Relaxed structures from a DFT study of these cases:
- MoO2Br2 adsorbed on a full inhibitor layer of aniline (bound by aniline → C6H6N* + ½ H2; 4.5 per nm²) on bare TiN(100)
- the reaction MoO2Br2 → MoO2Br2* (between the inhibitors) at a full inhibitor layer of aniline (bound by aniline → C6H6N* + ½ H2; 4.5 per nm²) on bare TiN(100)
- the reaction [C6H6N]* + MoO2Br2 → Br* + [C6H6N]MoO2Br at a full inhibitor layer of aniline (bound by aniline → C6H6N* + ½ H2; 4.5 per nm²) on bare TiN(100)
- MoO2Br2 adsorbed on a full inhibitor layer of aniline (bound by aniline → C6H6N* + ½ H2; 4.5 per nm²), less one molecule per cell, on bare TiN(100)

They can include metastable forms and reference structures, such as a clean host or a free molecule. Learned potentials proposed many of the starting structures, and made any amorphous part.

A slab (Br2C48H48MoN88O2Ti80), relaxed in r2SCAN+rVV10 with the first 80 atoms held:
269
Lattice="13.3585 0 0 0 13.3585 0 0 0 30" pbc="T T F"
N 0 0 6
N 6.679 0 6
Ti 4.676 0.668 6
Ti 11.355 0.668 6
N 2.672 1.336 6
N 9.351 1.336 6
Ti 0.668 2.004 6
Ti 7.347 2.004 6
N 5.343 2.672 6
N 12.023 2.672 6
Ti 3.34 3.34 6
Ti 10.019 3.34 6
N 1.336 4.008 6
N 8.015 4.008 6
Ti 6.011 4.676 6
Ti 12.691 4.676 6
N 4.008 5.343 6
N 10.687 5.343 6
Ti 2.004 6.011 6
Ti 8.683 6.011 6
N 0 6.679 6
N 6.679 6.679 6
Ti 4.676 7.347 6
Ti 11.355 7.347 6
N 2.672 8.015 6
N 9.351 8.015 6
Ti 0.668 8.683 6
Ti 7.347 8.683 6
N 5.343 9.351 6
N 12.023 9.351 6
Ti 3.34 10.019 6
Ti 10.019 10.019 6
N 1.336 10.687 6
N 8.015 10.687 6
Ti 6.011 11.355 6
Ti 12.691 11.355 6
N 4.008 12.023 6
N 10.687 12.023 6
Ti 2.004 12.691 6
Ti 8.683 12.691 6
Ti 0 0 8.112
Ti 6.679 0 8.112
N 4.676 0.668 8.112
N 11.355 0.668 8.112
Ti 2.672 1.336 8.112
Ti 9.351 1.336 8.112
N 0.668 2.004 8.112
N 7.347 2.004 8.112
Ti 5.343 2.672 8.112
Ti 12.023 2.672 8.112
N 3.34 3.34 8.112
N 10.019 3.34 8.112
Ti 1.336 4.008 8.112
Ti 8.015 4.008 8.112
N 6.011 4.676 8.112
N 12.691 4.676 8.112
Ti 4.008 5.343 8.112
Ti 10.687 5.343 8.112
N 2.004 6.011 8.112
N 8.683 6.011 8.112
Ti 0 6.679 8.112
Ti 6.679 6.679 8.112
N 4.676 7.347 8.112
N 11.355 7.347 8.112
Ti 2.672 8.015 8.112
Ti 9.351 8.015 8.112
N 0.668 8.683 8.112
N 7.347 8.683 8.112
Ti 5.343 9.351 8.112
Ti 12.023 9.351 8.112
N 3.34 10.019 8.112
N 10.019 10.019 8.112
Ti 1.336 10.687 8.112
Ti 8.015 10.687 8.112
N 6.011 11.355 8.112
N 12.691 11.355 8.112
Ti 4.008 12.023 8.112
Ti 10.687 12.023 8.112
N 2.004 12.691 8.112
N 8.683 12.691 8.112
Ti 4.7 0.651 10.221
Ti 11.379 0.651 10.221
N 2.678 1.33 10.239
N 9.357 1.33 10.238
Ti 0.67 2.003 10.23
Ti 7.35 2.003 10.23
N 5.338 2.678 10.242
N 12.017 2.678 10.242
Ti 3.311 3.355 10.222
Ti 9.99 3.354 10.222
Ti 6.057 4.687 10.228
Ti 12.736 4.687 10.229
N 4.007 5.343 10.25
N 10.687 5.343 10.25
Ti 1.96 6.005 10.221
Ti 8.64 6.004 10.221
Ti 4.699 7.33 10.222
Ti 11.379 7.33 10.222
N 2.678 8.009 10.239
N 9.357 8.009 10.239
Ti 0.671 8.682 10.23
Ti 7.35 8.682 10.23
N 5.338 9.357 10.242
N 12.017 9.357 10.243
Ti 3.31 10.033 10.222
Ti 9.99 10.034 10.222
Ti 6.057 11.366 10.229
Ti 12.736 11.367 10.229
N 4.007 12.022 10.25
N 10.687 12.022 10.25
Ti 1.96 12.684 10.22
Ti 8.64 12.684 10.221
N 6.676 0.006 10.259
N 13.356 0.007 10.258
N 1.339 4.002 10.255
N 8.018 4.002 10.255
N 6.676 6.686 10.258
N 13.356 6.686 10.258
N 1.338 10.681 10.255
N 8.018 10.681 10.255
Ti 2.664 1.341 12.226
Ti 9.342 1.342 12.226
Ti 5.351 2.664 12.224
Ti 12.031 2.663 12.224
Ti 4.002 5.346 12.239
Ti 10.681 5.345 12.24
Ti 2.663 8.02 12.228
Ti 9.343 8.021 12.226
Ti 5.351 9.343 12.224
Ti 12.031 9.342 12.225
Ti 4.001 12.025 12.24
Ti 10.681 12.025 12.241
N 4.645 0.669 12.325
N 11.324 0.669 12.325
N 0.671 2.006 12.329
N 7.349 2.005 12.329
N 3.362 3.332 12.333
N 10.041 3.331 12.334
N 6.005 4.68 12.339
N 12.685 4.68 12.337
N 2.016 6.016 12.323
N 8.694 6.016 12.324
N 4.645 7.348 12.326
N 11.324 7.348 12.325
N 0.67 8.684 12.329
N 7.35 8.685 12.328
N 3.361 10.011 12.333
N 10.041 10.011 12.333
N 6.005 11.359 12.339
N 12.684 11.36 12.338
N 2.016 12.696 12.323
N 8.694 12.696 12.324
Ti 1.371 4.003 12.536
Ti 8.049 4.003 12.537
Ti 6.65 6.669 12.525
Ti 13.329 6.67 12.529
Ti 1.37 10.682 12.539
Ti 8.048 10.682 12.538
Ti 6.649 13.348 12.525
Ti 13.33 13.35 12.527
H 9.53 1.743 14.434
H 2.877 1.756 14.436
H 2.891 8.443 14.434
H 9.551 8.434 14.419
N 6.577 0.168 14.488
N 13.26 0.177 14.485
N 1.438 4.038 14.495
N 8.11 4.036 14.495
N 13.255 6.844 14.49
N 6.583 6.851 14.488
N 1.433 10.714 14.494
N 8.113 10.714 14.495
H 5.15 4.582 14.61
H 11.834 4.567 14.581
H 5.154 11.252 14.606
H 11.85 11.252 14.607
H 0.459 0.981 14.774
H 7.138 0.97 14.777
H 1.048 4.923 14.818
H 7.726 4.923 14.819
H 0.456 7.644 14.786
H 7.148 7.65 14.775
H 1.041 11.597 14.82
H 7.724 11.598 14.822
C 2.469 2.028 15.409
C 9.131 2.02 15.408
C 2.472 8.706 15.405
C 9.152 8.703 15.397
C 5.207 5.133 15.545
C 11.884 5.106 15.522
C 5.204 11.803 15.54
C 11.887 11.812 15.538
C 1.764 3.238 15.559
C 8.435 3.235 15.56
C 5.939 6.335 15.593
C 12.609 6.313 15.588
C 1.761 9.912 15.558
C 8.449 9.913 15.556
C 5.931 13.009 15.59
C 12.605 13.022 15.586
H 3.303 0.285 16.329
H 9.964 0.276 16.327
H 3.318 6.968 16.325
H 9.997 6.959 16.306
C 2.772 1.215 16.491
C 9.438 1.208 16.491
C 2.779 7.894 16.488
C 9.469 7.89 16.474
H 4.155 3.631 16.646
H 10.84 3.582 16.599
H 4.154 10.298 16.637
H 10.842 10.305 16.64
C 11.347 4.536 16.668
C 4.669 4.582 16.7
C 4.664 11.25 16.694
C 11.34 11.265 16.691
C 6.037 0.298 16.837
C 12.701 0.319 16.829
C 12.718 6.942 16.843
C 6.053 6.982 16.839
H 6.566 1.243 16.892
H 13.228 1.265 16.881
C 1.415 3.612 16.875
C 8.095 3.613 16.878
H 6.589 7.923 16.893
H 13.243 7.888 16.916
C 1.403 10.279 16.873
C 8.116 10.286 16.877
H 0.892 4.55 17.031
H 7.581 4.555 17.035
H 0.87 11.211 17.029
H 7.6 11.227 17.04
C 2.41 1.6 17.777
C 9.088 1.599 17.778
C 2.41 8.274 17.772
C 9.121 8.275 17.764
C 4.813 5.221 17.927
C 11.486 5.158 17.904
C 4.802 11.889 17.921
C 11.456 11.917 17.914
C 1.74 2.81 17.955
C 8.425 2.812 17.957
C 5.505 6.429 17.983
C 12.171 6.368 17.978
C 1.729 9.478 17.953
C 8.457 9.486 17.954
C 5.487 13.101 17.979
C 12.14 13.129 17.969
H 2.647 0.964 18.62
H 9.33 0.965 18.621
H 2.646 7.639 18.616
H 9.369 7.636 18.602
H 11.066 4.705 18.793
H 4.392 4.779 18.822
H 4.381 11.445 18.814
H 11.021 11.482 18.805
H 5.596 0.264 18.924
H 12.233 0.301 18.911
H 12.283 6.879 18.926
H 5.618 6.951 18.927
H 1.427 9.787 18.946
H 1.456 3.131 18.951
H 8.152 3.139 18.955
H 8.2 9.812 18.955
O 12.325 9.172 19.805
O 10.124 10.43 20.897
Mo 11.287 9.229 21.136
Br 10.235 7.071 21.432
Br 12.568 9.703 23.125

A slab (Br2C48H48MoN88O2Ti80), relaxed in r2SCAN+rVV10 with the first 80 atoms held:
269
Lattice="13.3585 0 0 0 13.3585 0 0 0 30" pbc="T T F"
N 0 0 6
N 6.679 0 6
Ti 4.676 0.668 6
Ti 11.355 0.668 6
N 2.672 1.336 6
N 9.351 1.336 6
Ti 0.668 2.004 6
Ti 7.347 2.004 6
N 5.343 2.672 6
N 12.023 2.672 6
Ti 3.34 3.34 6
Ti 10.019 3.34 6
N 1.336 4.008 6
N 8.015 4.008 6
Ti 6.011 4.676 6
Ti 12.691 4.676 6
N 4.008 5.343 6
N 10.687 5.343 6
Ti 2.004 6.011 6
Ti 8.683 6.011 6
N 0 6.679 6
N 6.679 6.679 6
Ti 4.676 7.347 6
Ti 11.355 7.347 6
N 2.672 8.015 6
N 9.351 8.015 6
Ti 0.668 8.683 6
Ti 7.347 8.683 6
N 5.343 9.351 6
N 12.023 9.351 6
Ti 3.34 10.019 6
Ti 10.019 10.019 6
N 1.336 10.687 6
N 8.015 10.687 6
Ti 6.011 11.355 6
Ti 12.691 11.355 6
N 4.008 12.023 6
N 10.687 12.023 6
Ti 2.004 12.691 6
Ti 8.683 12.691 6
Ti 0 0 8.112
Ti 6.679 0 8.112
N 4.676 0.668 8.112
N 11.355 0.668 8.112
Ti 2.672 1.336 8.112
Ti 9.351 1.336 8.112
N 0.668 2.004 8.112
N 7.347 2.004 8.112
Ti 5.343 2.672 8.112
Ti 12.023 2.672 8.112
N 3.34 3.34 8.112
N 10.019 3.34 8.112
Ti 1.336 4.008 8.112
Ti 8.015 4.008 8.112
N 6.011 4.676 8.112
N 12.691 4.676 8.112
Ti 4.008 5.343 8.112
Ti 10.687 5.343 8.112
N 2.004 6.011 8.112
N 8.683 6.011 8.112
Ti 0 6.679 8.112
Ti 6.679 6.679 8.112
N 4.676 7.347 8.112
N 11.355 7.347 8.112
Ti 2.672 8.015 8.112
Ti 9.351 8.015 8.112
N 0.668 8.683 8.112
N 7.347 8.683 8.112
Ti 5.343 9.351 8.112
Ti 12.023 9.351 8.112
N 3.34 10.019 8.112
N 10.019 10.019 8.112
Ti 1.336 10.687 8.112
Ti 8.015 10.687 8.112
N 6.011 11.355 8.112
N 12.691 11.355 8.112
Ti 4.008 12.023 8.112
Ti 10.687 12.023 8.112
N 2.004 12.691 8.112
N 8.683 12.691 8.112
Ti 4.699 0.652 10.223
Ti 11.379 0.652 10.222
N 2.677 1.33 10.239
N 9.357 1.33 10.24
Ti 0.67 2.003 10.232
Ti 7.349 2.003 10.231
N 5.338 2.678 10.243
N 12.017 2.678 10.244
Ti 3.311 3.354 10.224
Ti 9.99 3.356 10.225
Ti 6.056 4.687 10.23
Ti 12.734 4.686 10.23
Ti 1.962 6.004 10.222
Ti 8.641 6.004 10.223
Ti 4.701 7.331 10.222
Ti 11.379 7.331 10.223
N 2.678 8.009 10.239
N 9.357 8.009 10.24
Ti 0.671 8.683 10.23
Ti 7.35 8.682 10.232
N 5.338 9.358 10.243
N 12.017 9.357 10.243
Ti 3.312 10.035 10.223
Ti 9.991 10.034 10.223
Ti 6.056 11.366 10.229
Ti 12.735 11.366 10.229
Ti 1.961 12.685 10.222
Ti 8.641 12.684 10.221
N 6.677 0.007 10.257
N 13.356 0.006 10.257
N 1.338 4.002 10.254
N 8.018 4.002 10.254
N 4.008 5.343 10.251
N 10.687 5.344 10.253
N 6.678 6.685 10.258
N 13.357 6.685 10.257
N 1.338 10.682 10.253
N 8.018 10.681 10.253
N 4.008 12.023 10.251
N 10.687 12.023 10.251
Ti 2.66 1.342 12.229
Ti 9.342 1.342 12.227
Ti 5.353 2.663 12.225
Ti 12.032 2.663 12.226
Ti 4.002 5.347 12.24
Ti 10.683 5.347 12.244
Ti 2.664 8.022 12.225
Ti 9.342 8.022 12.228
Ti 5.353 9.342 12.225
Ti 12.033 9.341 12.225
Ti 4.003 12.026 12.241
Ti 10.682 12.025 12.24
N 4.646 0.67 12.327
N 11.325 0.669 12.327
N 0.67 2.005 12.33
N 7.35 2.005 12.328
N 3.361 3.333 12.333
N 10.04 3.332 12.337
N 6.006 4.679 12.34
N 12.685 4.679 12.341
N 2.017 6.016 12.324
N 8.694 6.017 12.327
N 4.646 7.349 12.326
N 11.326 7.348 12.328
N 0.673 8.686 12.326
N 7.35 8.685 12.331
N 3.362 10.012 12.334
N 10.041 10.011 12.334
N 6.005 11.359 12.339
N 12.685 11.358 12.337
N 2.015 12.696 12.324
N 8.695 12.696 12.323
Ti 1.368 4.004 12.541
Ti 8.048 4.001 12.543
Ti 6.649 6.668 12.526
Ti 13.334 6.668 12.522
Ti 1.369 10.683 12.537
Ti 8.048 10.684 12.537
Ti 6.651 13.349 12.521
Ti 13.328 13.348 12.525
H 2.933 1.794 14.397
H 9.567 1.76 14.446
H 2.872 8.434 14.437
H 9.525 8.429 14.431
N 6.593 0.174 14.485
N 13.257 0.161 14.489
N 1.428 4.026 14.5
N 8.099 4.025 14.501
N 6.574 6.843 14.489
N 13.282 6.855 14.481
N 1.431 10.716 14.493
N 8.11 10.724 14.494
H 5.109 4.588 14.605
H 11.847 4.59 14.631
H 5.137 11.275 14.604
H 11.787 11.268 14.582
H 0.469 0.953 14.782
H 7.155 0.975 14.769
H 1.023 4.899 14.837
H 7.69 4.902 14.822
H 7.141 7.639 14.777
H 0.491 7.654 14.759
H 1.034 11.598 14.813
H 7.727 11.612 14.815
C 2.501 2.021 15.371
C 9.168 2.038 15.422
C 2.476 8.716 15.412
C 9.126 8.707 15.406
C 1.768 3.212 15.548
C 5.181 5.134 15.542
C 5.214 11.817 15.543
C 11.87 11.797 15.527
C 8.443 3.237 15.568
C 11.879 5.169 15.551
C 5.926 6.329 15.592
C 12.615 6.371 15.584
C 1.769 9.925 15.56
C 8.433 9.924 15.558
C 5.957 13.013 15.591
C 12.618 12.99 15.589
H 3.382 0.28 16.251
H 3.331 6.987 16.339
H 9.958 6.964 16.321
H 10.053 0.325 16.352
C 2.828 1.191 16.435
C 9.506 1.246 16.511
C 2.798 7.916 16.499
C 9.435 7.897 16.488
H 4.124 3.637 16.642
H 4.156 10.32 16.644
H 10.822 10.281 16.61
H 10.783 3.713 16.668
C 4.647 4.581 16.698
C 11.302 4.661 16.706
C 11.348 11.224 16.679
C 4.682 11.264 16.7
C 12.759 0.247 16.849
C 6.092 0.29 16.842
C 6.052 6.968 16.842
C 12.707 7.051 16.814
H 6.637 1.226 16.897
H 13.304 1.182 16.916
C 1.413 3.547 16.874
C 8.097 3.614 16.885
H 6.594 7.905 16.897
H 13.253 7.987 16.854
C 1.427 10.306 16.876
C 8.095 10.302 16.876
H 7.557 4.543 17.036
H 0.9 11.242 17.028
H 7.583 11.245 17.034
H 0.869 4.47 17.054
C 2.46 1.54 17.728
C 9.153 1.639 17.797
C 2.451 8.314 17.785
C 9.089 8.288 17.776
C 1.764 2.73 17.935
C 4.804 5.212 17.928
C 11.399 5.349 17.912
C 11.522 11.831 17.918
C 4.843 11.894 17.929
C 8.456 2.834 17.97
C 5.504 6.415 17.986
C 12.105 6.549 17.954
C 1.77 9.517 17.96
C 8.425 9.501 17.956
C 12.226 13.03 17.989
C 5.547 13.095 17.987
H 2.718 0.895 18.559
H 9.424 1.024 18.646
H 2.71 7.693 18.633
H 9.335 7.657 18.621
H 4.388 4.766 18.824
H 10.917 4.957 18.799
H 4.427 11.449 18.826
H 11.118 11.369 18.811
H 5.676 0.25 18.933
H 12.37 0.165 18.944
H 1.48 3.022 18.939
H 5.63 6.929 18.933
H 12.181 7.103 18.883
H 8.182 3.163 18.967
H 1.495 9.845 18.957
H 8.155 9.829 18.954
Br 1.489 5.575 20.456
Br 12.17 2.684 20.574
O 11.579 5.948 21.243
Mo 12.807 4.821 21.503
O 13.056 4.658 23.157

A slab (Br2C48H48MoN88O2Ti80), relaxed in r2SCAN+rVV10 with the first 80 atoms held:
269
Lattice="13.3585 0 0 0 13.3585 0 0 0 30" pbc="T T F"
N 0 0 6
N 6.679 0 6
Ti 4.676 0.668 6
Ti 11.355 0.668 6
N 2.672 1.336 6
N 9.351 1.336 6
Ti 0.668 2.004 6
Ti 7.347 2.004 6
N 5.343 2.672 6
N 12.023 2.672 6
Ti 3.34 3.34 6
Ti 10.019 3.34 6
N 1.336 4.008 6
N 8.015 4.008 6
Ti 6.011 4.676 6
Ti 12.691 4.676 6
N 4.008 5.343 6
N 10.687 5.343 6
Ti 2.004 6.011 6
Ti 8.683 6.011 6
N 0 6.679 6
N 6.679 6.679 6
Ti 4.676 7.347 6
Ti 11.355 7.347 6
N 2.672 8.015 6
N 9.351 8.015 6
Ti 0.668 8.683 6
Ti 7.347 8.683 6
N 5.343 9.351 6
N 12.023 9.351 6
Ti 3.34 10.019 6
Ti 10.019 10.019 6
N 1.336 10.687 6
N 8.015 10.687 6
Ti 6.011 11.355 6
Ti 12.691 11.355 6
N 4.008 12.023 6
N 10.687 12.023 6
Ti 2.004 12.691 6
Ti 8.683 12.691 6
Ti 0 0 8.112
Ti 6.679 0 8.112
N 4.676 0.668 8.112
N 11.355 0.668 8.112
Ti 2.672 1.336 8.112
Ti 9.351 1.336 8.112
N 0.668 2.004 8.112
N 7.347 2.004 8.112
Ti 5.343 2.672 8.112
Ti 12.023 2.672 8.112
N 3.34 3.34 8.112
N 10.019 3.34 8.112
Ti 1.336 4.008 8.112
Ti 8.015 4.008 8.112
N 6.011 4.676 8.112
N 12.691 4.676 8.112
Ti 4.008 5.343 8.112
Ti 10.687 5.343 8.112
N 2.004 6.011 8.112
N 8.683 6.011 8.112
Ti 0 6.679 8.112
Ti 6.679 6.679 8.112
N 4.676 7.347 8.112
N 11.355 7.347 8.112
Ti 2.672 8.015 8.112
Ti 9.351 8.015 8.112
N 0.668 8.683 8.112
N 7.347 8.683 8.112
Ti 5.343 9.351 8.112
Ti 12.023 9.351 8.112
N 3.34 10.019 8.112
N 10.019 10.019 8.112
Ti 1.336 10.687 8.112
Ti 8.015 10.687 8.112
N 6.011 11.355 8.112
N 12.691 11.355 8.112
Ti 4.008 12.023 8.112
Ti 10.687 12.023 8.112
N 2.004 12.691 8.112
N 8.683 12.691 8.112
Ti 4.702 0.649 10.213
Ti 11.38 0.622 10.213
N 2.679 1.329 10.236
N 9.359 1.326 10.232
Ti 0.672 2.006 10.221
Ti 7.348 1.993 10.22
N 5.338 2.677 10.239
N 12.016 2.675 10.237
Ti 9.984 3.349 10.213
Ti 3.31 3.354 10.217
N 1.339 4.005 10.243
Ti 6.06 4.683 10.218
Ti 12.739 4.701 10.215
N 4.008 5.343 10.241
Ti 1.967 6.014 10.211
Ti 8.646 6.014 10.231
Ti 4.703 7.332 10.224
Ti 11.358 7.367 10.227
N 2.669 8.012 10.241
Ti 0.644 8.693 10.237
Ti 7.369 8.67 10.245
N 5.346 9.354 10.242
Ti 3.312 10.026 10.216
Ti 6.048 11.367 10.228
Ti 12.709 11.36 10.24
N 4.005 12.022 10.247
N 10.688 12.025 10.246
Ti 1.954 12.682 10.221
Ti 8.659 12.673 10.23
N -0.001 0.001 10.261
N 6.682 0.001 10.255
N 8.017 4 10.25
N 10.688 5.349 10.254
N 6.677 6.681 10.261
N 13.351 6.693 10.25
N 9.356 8.016 10.268
N 12.026 9.36 10.252
N 1.334 10.683 10.262
N 8.018 10.677 10.263
Ti 10.025 10.035 10.378
Ti 2.672 1.345 12.218
Ti 9.339 1.341 12.225
Ti 5.352 2.667 12.221
Ti 12.033 2.673 12.2
Ti 3.993 5.338 12.223
Ti 10.687 5.325 12.235
Ti 5.349 9.339 12.224
Ti 4.015 12.032 12.24
N 4.642 0.671 12.312
N 11.339 0.698 12.292
N 0.677 2.024 12.3
N 7.355 2.002 12.305
N 3.36 3.328 12.332
N 10.05 3.326 12.311
N 6 4.654 12.33
N 12.683 4.68 12.318
N 2.015 6.021 12.298
N 8.682 5.975 12.299
N 4.651 7.342 12.327
N 11.336 7.331 12.275
Ti 2.659 8.01 12.255
N 0.696 8.673 12.322
N 3.371 10.02 12.292
N 5.989 11.358 12.346
N 12.733 11.401 12.324
N 2.019 12.697 12.333
N 8.665 12.706 12.317
Ti 9.334 7.981 12.413
N 7.332 8.669 12.353
N 10.024 10.026 12.359
Ti 6.633 0.015 12.542
Ti 1.373 4.02 12.517
Ti 8.066 3.976 12.548
Ti 13.337 6.666 12.521
Ti 12.039 9.364 12.523
Ti 1.398 10.696 12.533
Ti 7.996 10.703 12.501
Ti 10.68 12.048 12.497
Ti 6.622 6.606 12.559
Ti 13.338 13.348 12.625
H 3.343 8.578 14.126
H 9.815 1.605 14.314
H 0.35 1.343 14.392
N 1.449 4.232 14.448
O 12.015 9.416 14.388
Mo 10.269 10.165 14.423
O 10.668 12.005 14.376
N 6.48 0.29 14.473
N 13.319 0.404 14.51
N 8.227 3.852 14.487
N 6.527 6.518 14.509
N 13.191 6.769 14.465
N 1.576 10.578 14.496
H 2.548 1.804 14.582
H 6.117 9.02 14.576
N 8.099 10.848 14.597
H 4.632 11.675 14.599
H 12.075 4.339 14.657
H 4.914 4.357 14.671
H 1.107 5.173 14.668
H 0.169 7.699 14.716
H 7.165 0.985 14.77
H 7.126 7.294 14.796
H 8.347 11.825 14.765
H 7.845 4.704 14.893
Br 9.399 7.742 14.953
C 2.646 8.439 14.953
H 1.174 11.372 14.989
C 9.295 1.78 15.257
C 1.864 9.548 15.351
C 2.303 2.258 15.542
C 8.575 2.971 15.482
C 11.87 4.995 15.496
C 12.421 6.287 15.506
H 3.476 6.527 15.459
C 6.288 9.487 15.543
C 4.718 12.297 15.491
C 5.662 13.336 15.536
C 1.76 3.547 15.588
C 5.258 4.752 15.625
C 6.107 5.872 15.653
C 7.268 10.466 15.669
C 12.937 0.332 15.843
C 2.861 7.354 15.797
H 12.756 2.466 16.011
H 12.859 11.55 15.989
H 10.126 13.341 16.066
C 9.562 0.881 16.285
C 12.709 1.525 16.546
H 4.805 8.309 16.534
C 12.827 12.485 16.533
H 2.865 0.517 16.608
H 10.793 3.51 16.587
C 11.166 4.524 16.594
C 12.194 7.09 16.637
H 12.552 8.11 16.629
C 5.559 9.07 16.648
H 3.373 11.06 16.594
C 4.045 11.905 16.637
C 2.513 1.53 16.693
H 4.238 3.253 16.748
C 1.416 9.548 16.691
C 5.811 0.666 16.754
H 6.496 1.501 16.792
C 8.226 3.25 16.82
C 4.866 4.129 16.799
C 1.499 4.099 16.859
H 1.052 5.084 16.913
C 6.56 6.314 16.916
C 7.442 11.07 16.921
H 7.729 4.184 17.036
H 7.252 7.144 16.963
Br 10.475 10.217 16.994
H 8.158 11.874 17.019
C 2.377 7.363 17.094
H 0.857 10.399 17.056
C 1.684 8.489 17.538
C 9.159 1.16 17.584
C 10.954 5.325 17.708
C 11.469 6.619 17.716
C 8.523 2.371 17.845
H 2.58 6.533 17.757
C 5.143 0.264 17.895
C 12.464 1.52 17.904
C 2.27 2.09 17.941
C 5.802 9.609 17.9
C 4.269 12.542 17.852
C 12.621 12.488 17.907
C 1.771 3.387 18.012
C 5.272 4.615 18.037
C 6.734 10.631 18.024
C 6.123 5.714 18.085
H 9.381 0.459 18.378
H 12.296 2.461 18.414
H 12.552 11.542 18.429
C 12.454 0.319 18.604
H 10.39 4.945 18.551
H 11.287 7.28 18.555
H 1.324 8.532 18.56
H 3.757 12.202 18.744
H 5.31 0.801 18.822
H 2.441 1.508 18.838
H 5.238 9.261 18.758
H 8.232 2.63 18.857
H 4.935 4.129 18.945
H 1.558 3.838 18.975
H 6.473 6.1 19.036
H 6.905 11.104 18.984
H 12.29 0.306 19.675
